Relaxed surfaces of RuTeSe (P213)

Miller indices refer to the conventional cell with roughly a = 6.2 Å. A slab's termination, or an adsorbate's site, needn't be the most stable one. Unless it was free, the lattice is the bulk crystal's, which may come from another functional.

A (100) slab (8 Ru, 8 Se and 8 Te atoms), relaxed in r2SCAN:
24
Lattice="6.2146 0 0 0 6.2146 0 0 0 25.2835" pbc="T T F"
Te 2.271 2.29 7.2
Se 0.759 5.396 7.304
Ru 6.195 3.205 8.069
Ru 2.974 0.006 8.165
Te 5.408 0.79 8.708
Se 3.843 3.889 8.689
Se 2.337 0.761 10.327
Te 0.774 3.877 10.338
Ru 3.139 3.055 11.041
Ru 0.025 0.03 11.115
Se 5.455 2.341 11.85
Te 3.875 5.432 11.864
Te 2.34 2.325 13.419
Se 0.76 5.448 13.434
Ru 6.19 3.137 14.168
Ru 3.075 6.162 14.243
Te 5.44 0.769 14.946
Se 3.878 3.868 14.957
Se 2.372 0.782 16.595
Te 0.806 3.898 16.575
Ru 3.241 3.114 17.118
Ru 0.02 0.098 17.214
Se 5.456 2.289 17.979
Te 3.943 5.398 18.083

A (110) slab (12 Ru, 12 Se and 12 Te atoms), relaxed in r2SCAN:
36
Lattice="6.2146 0 0 0 8.7888 0 0 0 27.6623" pbc="T T F"
Se 3.348 0.021 7.381
Te 0.702 7.679 8.235
Se 5.375 5.495 8.38
Ru 3.258 6.691 8.425
Ru 3.08 2.036 8.539
Te 5.576 2.186 9.223
Te 2.326 4.402 9.413
Ru 6.173 4.456 10.515
Se 2.408 1.084 10.595
Te 3.951 7.707 10.597
Ru 0.106 8.787 10.558
Se 3.886 4.383 11.604
Se 0.792 6.595 11.649
Se 5.498 1.135 12.708
Ru 3.177 2.204 12.691
Te 0.796 3.292 12.711
Ru 3.107 6.528 12.738
Te 5.483 6.592 13.812
Te 2.376 -0.001 13.851
Ru 6.214 0.063 14.924
Te 3.903 3.299 14.951
Ru 0.069 4.388 14.971
Se 2.391 5.457 14.954
Se 3.899 8.785 16.013
Se 0.779 2.209 16.058
Ru 3.066 2.135 17.147
Se 5.515 5.507 17.068
Ru 3.214 6.593 17.104
Te 0.844 7.673 17.066
Te 5.433 2.19 18.249
Te 2.469 4.406 18.439
Ru 6.187 4.556 19.123
Ru 0.15 8.689 19.238
Se 2.268 1.096 19.282
Te 3.81 7.701 19.427
Se 0.24 6.571 20.281

A (201) slab (16 Ru, 16 Se and 16 Te atoms), relaxed in r2SCAN:
48
Lattice="6.2146 0 0 0 13.8963 0 0 0 24.8583" pbc="T T F"
Te 0.8 0.997 7.119
Te 5.903 4.643 7.129
Ru 3.19 13.871 7.693
Ru 5.942 7.034 7.836
Se 0.903 9.236 7.942
Se 5.432 12.913 7.894
Se 3.686 7.234 8.52
Se 2.342 3.852 8.621
Ru 0.027 2.834 8.961
Ru 3.07 9.619 9.067
Te 3.85 1.781 9.293
Te 2.319 12.144 9.302
Te 5.486 10.062 9.947
Te 0.698 6.582 10.082
Ru 3.073 5.537 10.309
Ru 6.189 12.566 10.311
Se 0.724 1.07 10.692
Se 5.399 4.513 10.691
Se 3.871 12.841 11.343
Se 2.387 9.36 11.387
Ru 3.038 1.35 11.741
Ru 0.051 8.36 11.806
Te 2.306 3.824 12.106
Te 3.888 7.291 12.094
Te 5.413 1.734 12.752
Te 0.781 12.164 12.764
Ru 6.145 4.209 13.117
Ru 3.158 11.095 13.052
Se 0.764 6.614 13.515
Se 5.494 10.095 13.471
Se 2.292 1.046 14.168
Se 3.831 4.488 14.167
Ru 6.18 0.022 14.549
Ru 3.082 6.889 14.547
Te 3.805 12.873 14.777
Te 2.378 9.393 14.911
Te 0.743 3.778 15.565
Te 5.426 7.311 15.556
Ru 6.177 9.836 15.791
Ru 3.134 2.724 15.897
Se 5.45 1.706 16.238
Se 0.579 12.221 16.339
Se 4.01 10.219 16.916
Se 2.324 6.542 16.964
Ru 2.834 12.421 17.022
Ru 0.083 5.584 17.165
Te 2.796 0.916 17.729
Te 3.908 4.561 17.739

A (210) slab (16 Ru, 16 Se and 16 Te atoms), relaxed in r2SCAN:
48
Lattice="6.2146 0 0 0 13.8963 0 0 0 26.248" pbc="T T F"
Te 3.936 1.792 7.265
Te 5.879 5.355 7.339
Ru 0.014 2.861 7.879
Se 2.397 3.847 7.919
Se 0.824 0.442 7.992
Ru 3.021 0.057 9.014
Ru 5.91 6.931 9.272
Se 3.644 6.583 9.866
Te 3.963 10.043 9.914
Te 5.432 13.529 9.939
Se 5.384 3.161 10.064
Ru 3.082 4.192 10.34
Ru 0.018 11.095 10.505
Se 2.342 12.105 10.593
Te 2.306 1.755 10.71
Se 0.855 8.715 10.739
Te 0.698 5.204 10.794
Ru 6.156 1.427 11.743
Ru 3.126 8.295 11.711
Se 3.847 1.058 12.735
Se 5.462 11.477 12.742
Te 3.867 4.538 12.805
Te 5.475 7.981 12.795
Ru 3.142 12.508 13.007
Ru 0.035 5.557 13.241
Te 0.759 13.527 13.443
Se 0.74 3.111 13.513
Se 2.354 6.588 13.506
Te 2.368 10.084 13.453
Ru 3.048 2.742 14.505
Ru 0.019 9.77 14.537
Te 5.414 2.414 15.538
Se 3.962 9.35 15.508
Te 3.805 12.861 15.454
Se 5.449 5.96 15.655
Ru 3.126 6.97 15.743
Ru 6.189 13.873 15.908
Se 2.277 1.008 16.184
Te 2.325 4.536 16.309
Te 0.856 8.022 16.334
Se 0.537 11.483 16.382
Ru 2.803 11.134 16.976
Ru 6.128 4.111 17.234
Se 5.504 0.322 18.329
Se 3.932 3.727 18.256
Ru 3.121 1.308 18.369
Te 2.772 12.71 18.909
Te 0.829 2.377 18.983
